Relaxed surfaces of KCuTiTe3 (Cmcm)

Miller indices refer to the conventional cell with roughly a = 4.0 Å, b = 15.1 Å, c = 10.6 Å. A slab's termination, or an adsorbate's site, needn't be the most stable one. Unless it was free, the lattice is the bulk crystal's, which may come from another functional.

A (011) slab (6 Cu, 6 K, 18 Te and 6 Ti atoms, net moment 0.5 μB), relaxed in r2SCAN+rVV10:
36
Lattice="3.9689 0 0 0 18.8217 0 0 0 29.3615" pbc="T T F"
Cu 0 4.424 8.318
Te 1.984 5.861 8.415
Te 0 2.024 8.806
Te 1.984 11.022 9.566
Ti 1.984 3.551 10.069
K 0 8.051 10.304
Te 1.984 14.619 10.42
K 0 17.469 10.382
Ti 0 12.705 10.567
Te 0 4.673 11.743
Te 1.984 1.079 11.897
Cu 1.984 10.941 12.122
Cu 0 2.368 12.861
Te 1.984 8.587 13.131
Te 0 12.258 13.162
Te 0 17.373 13.969
K 1.984 4.985 14.602
Ti 1.984 0.404 14.681
Ti 0 9.815 14.681
K 1.984 14.645 14.759
Te 0 2.257 15.393
Te 0 7.372 16.2
Te 1.984 11.043 16.231
Cu 0 17.262 16.5
Cu 1.984 8.688 17.239
Te 1.984 18.55 17.465
Te 0 14.957 17.618
Ti 0 6.924 18.794
Te 1.984 5.011 18.942
K 0 2.161 18.98
K 0 11.579 19.057
Ti 1.984 16.079 19.292
Te 1.984 8.608 19.795
Te 0 17.606 20.556
Te 1.984 13.769 20.947
Cu 0 15.205 21.044

A (150) slab (10 Cu, 10 K, 30 Te and 10 Ti atoms), relaxed in r2SCAN+rVV10 with the first 18 atoms held:
60
Lattice="10.6309 0 0 0 12.6 0 0 0 27.0075" pbc="T T F"
K 7.973 0.672 11.621
Cu 2.658 8.066 11.833
Te 2.658 5.502 11.889
Cu 7.973 7.365 12.728
Te 7.973 9.929 12.672
K 2.658 2.159 12.94
Te 0.501 12.022 13.217
Te 4.814 12.022 13.217
Ti 0 9.278 13.504
Ti 5.315 9.278 13.504
Te 5.817 6.534 13.79
Te 10.13 6.534 13.79
K 7.973 3.797 14.067
Te 2.658 8.627 14.335
Cu 2.658 11.191 14.279
Te 7.973 0.454 15.119
Cu 7.973 10.49 15.175
K 2.658 5.284 15.387
Te 7.976 3.808 7.833
K 2.661 8.173 8.049
Te 0.497 5.603 8.332
Te 4.827 5.608 8.326
Cu 7.974 1.405 8.407
Te 5.761 0.329 8.677
Te 10.186 0.325 8.687
Ti 5.439 2.971 8.968
Ti 10.482 2.97 8.965
K 7.968 10.164 9.062
Te 2.656 2.338 9.231
Cu 2.667 4.881 9.435
Te 7.972 6.81 10.229
Cu 7.973 4.209 10.346
K 2.655 11.743 10.4
Te 0.529 8.934 10.724
Te 4.786 8.935 10.723
Ti 0.007 6.246 11.052
Ti 5.295 6.244 11.053
Te 5.824 3.446 11.52
Te 10.121 3.446 11.52
Te 0.51 2.51 15.487
Te 4.807 2.51 15.488
Ti 5.336 12.312 15.954
Ti 10.624 12.31 15.955
Te 5.845 9.62 16.284
Te 10.102 9.621 16.283
K 7.976 6.813 16.607
Cu 2.658 1.747 16.662
Te 2.658 11.745 16.779
Cu 7.964 1.075 17.573
Te 7.974 3.618 17.777
K 2.663 8.391 17.946
Ti 0.149 2.986 18.042
Ti 5.192 2.985 18.04
Te 0.445 5.631 18.321
Te 4.87 5.627 18.331
Cu 2.657 4.551 18.6
Te 5.804 0.348 18.682
Te 10.134 0.353 18.675
K 7.97 10.383 18.958
Te 2.655 2.147 19.174

A (130) slab (8 Cu, 8 K, 24 Te and 8 Ti atoms, net moment 0.1 μB), relaxed in r2SCAN+rVV10 with the first 20 atoms held:
48
Lattice="9.7853 0 0 0 10.6309 0 0 0 27.4674" pbc="T T F"
Te 1.703 7.973 11.516
Te 5.27 5.817 11.75
Te 5.27 10.13 11.75
Ti 2.541 0 12.159
Ti 2.541 5.315 12.159
Te 9.598 0.501 12.567
Te 9.598 4.814 12.567
Te 3.379 2.658 12.801
K 6.879 2.658 12.983
Cu 0.883 2.658 13.388
Cu 1.785 7.973 14.08
K 5.574 7.973 14.484
Te 9.074 7.973 14.666
Te 2.855 5.817 14.9
Te 2.855 10.13 14.9
Ti 0.127 0 15.309
Ti 0.127 5.315 15.309
Te 7.183 0.501 15.717
Te 7.183 4.814 15.717
Te 0.965 2.658 15.951
K 0.502 7.97 8.018
Te 7.543 5.756 8.312
Te 3.987 7.976 8.29
Cu 6.461 7.975 8.305
Te 7.547 10.192 8.319
Ti 5.044 5.415 9.175
Ti 5.047 10.531 9.174
Te 5.698 2.659 9.272
Te 2.302 0.503 9.386
Te 2.3 4.818 9.383
K 9.26 2.66 9.51
Cu 3.316 2.662 10.265
Cu 4.204 7.974 10.845
K 8.028 7.972 11.254
K 4.425 2.659 16.214
Cu 8.249 2.657 16.623
Cu 9.137 7.969 17.203
K 3.193 7.971 17.957
Te 0.368 5.813 18.084
Te 0.366 10.128 18.081
Te 6.755 7.972 18.196
Ti 7.406 0.1 18.293
Ti 7.409 5.216 18.293
Te 4.906 0.438 19.149
Cu 5.992 2.656 19.163
Te 8.467 2.654 19.177
Te 4.911 4.875 19.155
K 2.166 2.661 19.449

A (133) slab (10 Cu, 10 K, 30 Te and 10 Ti atoms, net moment 1.6 μB), relaxed in r2SCAN+rVV10 with the first 25 atoms held:
60
Lattice="9.7853 0 0 -2.5413 14.2236 0 0 0 29.1555" pbc="T T F"
Cu -0.756 4.683 12.267
Te 3.253 11.598 12.488
K 3.033 4.415 12.569
Ti 0 7.946 12.597
K 6.752 11.477 12.625
Te 6.533 4.293 12.705
Cu 0.756 11.208 12.927
Te 7.057 8.049 13.235
Te -0.314 13.365 13.747
Te 7.685 0.434 13.802
Ti 2.415 14.011 13.774
Te 0.314 5.75 14.313
Cu 6.615 2.59 14.621
Te 0.838 9.505 14.843
K 0.618 2.322 14.923
Ti 7.371 5.853 14.951
K 4.338 9.384 14.979
Te 4.118 2.201 15.06
Cu 8.127 9.116 15.281
Te 4.642 5.956 15.59
Te 7.057 11.272 16.101
Ti 0 11.918 16.128
Te 2.729 12.565 16.156
Te 7.685 3.657 16.667
Cu 4.2 0.498 16.976
Te 0.881 1.992 7.413
K 4.516 1.443 7.754
Te 2.251 11.865 8.427
Cu 8.796 1.358 8.877
Te 7.197 3.253 9.07
Te 2.937 4.531 9.098
Ti 0.398 3.846 9.337
K -0.65 13.665 9.912
K 5.609 6.521 10.05
Te 5.682 13.477 10.053
Te -0.781 6.304 10.24
Cu 1.674 6.351 10.177
Cu 3.168 13.193 10.439
Ti 2.029 10.365 10.509
Te -0.521 10.193 10.909
Ti 7.365 1.554 11.205
Te 4.63 1.131 11.339
Te 0.323 2.426 11.586
Te 2.819 8.022 11.608
Ti 5.019 3.619 17.07
Cu 5.738 7.428 17.279
Te 8.221 7.466 17.335
Te 1.707 0.198 17.401
K 5.599 14.094 17.399
K 1.855 7.209 17.546
Ti 7.084 9.794 18.265
Te 2.719 4.061 18.603
Te 4.531 9.202 18.552
Te 0.047 10.761 18.631
Te 5.602 1.503 18.898
Ti 3.019 1.541 19.319
Cu -0.799 13.07 19.604
Te 6.853 11.738 20.105
K 2.879 12.257 20.075
Te 2.693 0.246 21.492

A (112) slab (8 Cu, 8 K, 24 Te and 8 Ti atoms, net moment 1.3 μB), relaxed in r2SCAN+rVV10 with the first 16 atoms held:
48
Lattice="8.0155 0 0 1.9652 13.1211 0 0 0 27.8408" pbc="T T F"
Cu 5.991 7.468 12.249
Ti 6.05 4.106 12.363
Ti 7.033 10.666 12.363
Cu 6.11 0.743 12.477
K 2.348 6.813 13.154
Te 4.684 9.411 13.242
Te 6.01 12.973 13.709
Te 3.702 3.663 13.83
Te 7.416 2.294 14.011
Te 7.073 6.106 14.132
Te 8.399 9.667 14.599
K 2.72 12.265 14.687
Cu 5.008 5.214 15.364
Ti 5.068 1.852 15.478
Ti 6.05 8.412 15.478
Cu 7.093 11.61 15.592
Te 7.105 5.055 7.434
Te 8.386 11.352 7.5
K 2.742 4.058 8.189
Te 0.664 1.211 8.321
Cu 7.282 3.14 9.252
K 3.184 9.487 9.279
Ti 6.626 0.073 9.363
Ti 7.06 5.99 9.801
Cu 7.931 10.509 9.805
Te 5.729 11.622 10.192
Te 5.155 2.134 10.403
Te 4.589 5.967 10.701
Te 8.163 8.229 10.834
Te 8.589 4.367 11.152
K 1.947 1.322 11.518
Te 9.513 11.903 11.554
K 1.156 4.635 16.323
Te 3.57 7.176 16.287
Te 2.529 1.591 16.688
Te 4.92 10.849 17.007
Te 8.494 13.111 17.14
Te 5.963 3.823 17.438
Te 7.355 7.456 17.649
Cu 5.152 8.569 18.036
Ti 6.024 13.088 18.04
Ti 4.491 5.884 18.477
Cu 3.836 2.817 18.589
K 1.884 9.591 18.562
Te 2.438 4.746 19.52
K 0.361 1.899 19.652
Te 4.697 7.727 20.341
Te 4.013 0.902 20.407

A (131) slab (8 Cu, 8 K, 24 Te and 8 Ti atoms, net moment 1 μB), relaxed in r2SCAN+rVV10 with the first 18 atoms held:
48
Lattice="9.7853 0 0 2.4147 11.0877 0 0 0 27.0878" pbc="T T F"
K 9.294 10.717 11.259
Te 1.703 5.143 11.363
Te 9.598 1.815 11.473
Cu 3.297 10.602 11.647
Te 5.27 7.144 12.199
Ti 2.541 7.508 12.733
Te 9.598 7.873 13.268
Cu 1.785 4.414 13.82
Te 2.855 2.114 13.994
Te 3.379 9.874 14.104
Ti 9.912 1.517 14.243
K 5.574 4.3 14.208
K 6.879 9.822 14.279
Te 9.074 4.248 14.383
Te 7.183 0.92 14.493
Cu 10.668 9.708 14.667
Te 2.855 6.249 15.219
Ti 9.912 6.614 15.753
Te 5.716 1.012 7.483
Te 7.895 4.08 7.908
K 9.245 0.797 8.093
K 10.472 6.36 8.137
Te 4.154 6.012 8.202
Cu 6.623 6.152 8.334
Ti 5.386 3.472 8.429
Te 2.33 2.713 8.482
Te 7.59 8.33 8.921
Cu 4.146 1.237 9.412
Ti 5.097 8.186 9.815
Te 2.381 8.844 10.063
Cu 4.21 5.34 10.694
Te 5.332 3.05 11.088
Te 5.814 10.66 11.102
Ti 2.463 2.445 11.184
K 8.073 5.346 11.214
Te 7.127 6.989 15.96
Cu 9.153 3.489 16.834
Te 0.301 1.148 17.023
Ti 7.307 0.514 17.061
Te 10.679 9.009 17.198
K 3.217 3.023 17.474
Te 7.24 10.958 17.648
Cu 8.151 8.55 17.791
Te 6.75 3.213 17.884
K 4.493 8.653 17.869
Ti 7.823 5.674 18.14
Te 10.417 5.283 18.176
Te 7.233 7.363 19.948

A (113) slab (10 Cu, 10 K, 30 Te and 10 Ti atoms, net moment 0.3 μB), relaxed in r2SCAN+rVV10 with the first 24 atoms held:
60
Lattice="8.0155 0 0 2.9478 15.6874 0 0 0 29.3259" pbc="T T F"
Te 6.01 2.768 12.153
Cu 7.956 10.523 12.235
Te 3.331 15.039 12.369
Te 1.366 5.102 12.934
K 2.72 1.88 12.971
Te 5.667 6.479 13.028
K 4.313 9.701 12.992
Ti 8.998 13.634 12.981
Te 6.65 12.229 13.594
Cu 7.093 1.058 13.728
Te 9.038 8.813 13.81
Ti 7.033 4.376 14.284
Cu 6.973 7.695 14.84
Te 7.975 15.627 14.759
Te 2.349 12.211 14.975
Te 8.399 2.274 15.54
Te 4.684 3.651 15.634
K 3.33 6.873 15.598
Ti 8.015 10.806 15.587
K 4.685 14.739 15.577
Te 5.667 9.402 16.2
Cu 9.058 13.918 16.334
Te 8.056 5.985 16.416
Ti 6.05 1.549 16.89
Te 7.807 11.773 7.646
K 6.875 15.491 7.644
Te 10.352 15.069 8.388
Te 7.054 5.547 9.404
Cu 8.937 13.173 9.445
Ti 8.67 10.169 9.508
Te 1.463 2.214 9.717
Te 2.074 7.995 9.788
K 5.244 12.664 10.144
K 3.704 5.012 10.244
Te 6.47 9.259 10.541
Ti 7.36 0.941 10.577
Te 7.796 15.026 10.91
Cu 8.084 3.908 11.073
Te 10.056 11.673 11.224
Ti 7.93 6.931 11.375
Te 6.955 12.785 17.341
Cu 6.092 4.656 17.52
Te 9.452 9.416 17.706
Te 10.531 15.099 18.048
Ti 7.049 8.278 18.055
K 3.715 11.837 18.511
Te 3.801 0.716 18.576
K 2.422 4.144 18.851
Te 4.89 6.499 18.893
Te 7.329 2.95 18.996
Cu 8.073 11.187 19.043
Ti 8.299 14.251 19.065
Cu 5.108 2.282 19.965
Te 6.156 9.865 20.148
Ti 6.162 4.768 20.53
Cu 6.609 7.458 20.577
Te 9.082 12.654 20.925
K 9.607 9.125 21.344
Te 8.168 5.941 21.718
Te 4.302 3.653 21.885

A (152) slab (10 Cu, 10 K, 30 Te and 10 Ti atoms), relaxed in r2SCAN+rVV10 with the first 28 atoms held:
60
Lattice="12.6 0 0 6.2508 11.7026 0 0 0 28.9943" pbc="T T F"
Te 16.205 8.187 12.224
Ti 3.224 1.761 12.275
Te 9.093 7.037 12.326
Ti 6.349 7.612 12.275
Te 2.573 4.523 12.631
Te 5.968 2.096 12.745
Cu 5.137 4.499 12.682
K 13.468 10.262 12.874
K 8.705 3.939 13.898
Te 9.954 0.402 14.027
Te 7 9.679 14.141
Cu 17.036 9.702 14.09
Te 13.08 7.164 14.447
Ti 12.698 0.738 14.497
Te 5.968 6.014 14.548
Ti 15.824 6.589 14.497
Cu 2.012 3.476 14.904
Te 12.048 3.5 14.853
Te 2.843 1.074 14.967
K 10.343 9.239 15.097
K 5.579 2.917 16.12
Te 13.08 11.082 16.25
Cu 13.911 8.68 16.313
Te 16.475 8.656 16.363
Ti 12.698 5.567 16.719
Te 9.954 6.142 16.669
Ti 15.824 11.418 16.719
Te 2.843 4.992 16.77
K 1.653 0.158 8.067
Te 10.35 9.347 8.189
Te 3.869 2.231 9.51
Te 13.438 11.534 9.583
Cu 10.897 11.411 9.694
Te 8.958 3.32 10.024
Te 6.576 9.34 9.997
Ti 6.509 2.247 10.192
Te 5.456 5.708 10.426
Ti 9.134 8.95 10.394
K 16.581 11.625 10.657
Cu 7.849 5.376 10.898
K 11.869 4.96 11.399
Te 13.134 1.482 11.74
Cu 7.529 10.78 11.886
Te 10.114 10.723 12.072
Te 8.933 2.456 16.922
Cu 11.518 2.399 17.108
Te 18.514 11.697 17.254
K 7.179 8.218 17.595
Cu 11.199 7.803 18.096
K 2.467 1.553 18.337
Ti 9.913 4.228 18.601
Te 13.591 7.471 18.568
Ti 12.539 10.931 18.802
Te 12.472 3.839 18.998
Te 10.09 9.858 18.971
Cu 8.151 1.768 19.3
Te 5.61 1.644 19.411
Te 15.179 10.948 19.484
Te 8.698 3.832 20.805
K 11.144 1.318 20.927

A (010) slab (4 Cu, 4 K, 12 Te and 4 Ti atoms), relaxed in r2SCAN+rVV10 with the first 10 atoms held:
24
Lattice="3.9689 0 0 0 10.6309 0 0 0 30.9694" pbc="T T F"
Cu 1.984 2.658 12.17
Te 0 7.973 12.657
Te 1.984 0.501 13.519
Te 1.984 4.814 13.519
K 0 2.658 15.423
K 1.984 7.973 15.546
Te 0 5.817 17.451
Te 0 10.13 17.451
Te 1.984 2.658 18.312
Cu 0 7.973 18.799
K 0 7.972 8.172
Te 1.984 5.785 9.697
Te 1.984 10.16 9.697
Te 0 2.657 10.518
Cu 1.984 7.973 11.037
Ti 0 0.052 11.61
Ti 0 5.261 11.61
Ti 1.984 5.37 19.36
Ti 1.984 10.579 19.36
Cu 0 2.658 19.932
Te 1.984 7.974 20.451
Te 0 0.47 21.273
Te 0 4.846 21.273
K 1.984 2.659 22.798

A (001) slab (4 Cu, 4 K, 12 Te and 4 Ti atoms, net moment 0.1 μB), relaxed in r2SCAN+rVV10 with the first 12 atoms held:
24
Lattice="3.9689 0 0 1.9844 7.766 0 0 0 34.6653" pbc="T T F"
Cu 1.984 0.569 13.095
K 3.969 3.822 13.095
Te 1.984 6.71 13.095
Te 1.984 1.917 15.252
Ti 0 0 15.753
Te 3.969 5.849 16.254
Te 3.969 1.056 18.411
K 1.984 3.944 18.411
Cu 3.969 7.197 18.411
Te 3.969 5.849 20.567
Ti 0 0 21.069
Te 1.984 1.917 21.57
Te 3.969 0.89 7.335
K 1.984 3.782 7.786
Cu 1.984 0.381 8.775
Te 3.969 5.817 9.851
Ti 1.984 7.699 10.495
Te 1.984 1.917 10.921
Te 1.984 6.642 23.644
Cu 1.984 0.576 23.778
K 3.969 3.79 24.073
Te 1.984 1.785 26.06
Ti 1.984 7.561 26.135
Te 3.969 6.027 27.175

A (110) slab (6 Cu, 6 K, 18 Te and 6 Ti atoms, net moment 0.8 μB), relaxed in r2SCAN+rVV10 with the first 14 atoms held:
36
Lattice="8.0155 0 0 0 10.6309 0 0 0 26.8144" pbc="T T F"
Cu 5.991 2.658 11.344
Cu 7.093 7.973 11.625
Te 0.383 5.817 11.959
Te 0.383 10.13 11.959
K 2.348 2.658 12.461
Te 5.027 7.973 13.146
Ti 6.05 0 13.407
Ti 6.05 5.315 13.407
Te 7.073 2.658 13.669
K 1.738 7.973 14.353
Te 3.702 0.501 14.855
Te 3.702 4.814 14.855
Cu 5.008 2.658 15.189
Cu 6.11 7.973 15.471
Te 0.948 10.225 7.833
Te 1.102 5.773 7.92
Cu 0.049 7.973 8.267
K 3.097 2.621 8.409
Te 5.85 7.942 9.349
Te 7.726 2.679 9.432
Ti 7.175 5.471 9.656
Ti 7.126 10.531 9.7
K 2.633 8.05 10.266
Te 4.66 0.518 10.927
Te 4.692 4.817 10.983
Te 7.408 5.814 15.832
Te 7.44 10.113 15.888
K 1.452 2.581 16.549
Ti 4.975 0.1 17.114
Ti 4.926 5.16 17.158
Te 4.375 7.952 17.383
Te 6.251 2.689 17.466
K 0.988 8.01 18.406
Cu 4.036 2.657 18.547
Te 2.983 4.858 18.894
Te 3.137 0.406 18.982

A (112) slab (8 Cu, 8 K, 24 Te and 8 Ti atoms, net moment 1.9 μB), relaxed in r2SCAN+rVV10 with the first 20 atoms held:
48
Lattice="8.0155 0 0 1.9652 13.1211 0 0 0 29.5554" pbc="T T F"
Te 0.383 1.054 12.34
K 2.72 3.652 12.429
Cu 6.973 9.722 13.106
Ti 7.033 6.359 13.22
Ti 8.015 12.92 13.22
Cu 7.093 2.997 13.334
K 3.33 9.067 14.011
Te 5.667 11.665 14.099
Te 5.027 2.105 14.566
Te 4.684 5.917 14.687
Te 8.399 4.548 14.868
Te 8.056 8.36 14.989
K 1.738 1.398 15.544
Te 9.381 11.921 15.456
Cu 5.991 7.468 16.221
Ti 6.05 4.106 16.335
Ti 7.033 10.666 16.335
Cu 6.11 0.743 16.45
K 2.348 6.813 17.127
Te 4.684 9.411 17.215
K 4.47 2.715 8.012
Te 7.126 9.744 8.247
Te 7.168 0.317 8.361
Te 1.258 3.317 9.054
Cu 7.936 11.633 9.752
K 4.169 11.425 10.039
Ti 7.257 2.183 10.297
Ti 7.778 8.782 10.525
Cu 8.124 4.9 10.572
Te 4.8 0.605 10.871
Te 5.863 4.292 11.353
Te 1.333 6.833 11.488
Te 5.504 8.207 11.638
Te 9.095 10.656 11.865
Te 5.953 12.931 17.69
Te 7.579 2.258 17.918
Te 3.735 3.632 18.068
Te 7.22 6.173 18.202
Te 8.283 9.859 18.684
Ti 5.305 1.683 19.03
Cu 4.959 5.565 18.984
Ti 5.826 8.282 19.258
K 2.864 12.161 19.517
Cu 7.112 11.953 19.803
Te 3.81 7.148 20.502
Te 5.915 10.148 21.194
Te 5.957 0.721 21.309
K 8.613 7.75 21.543
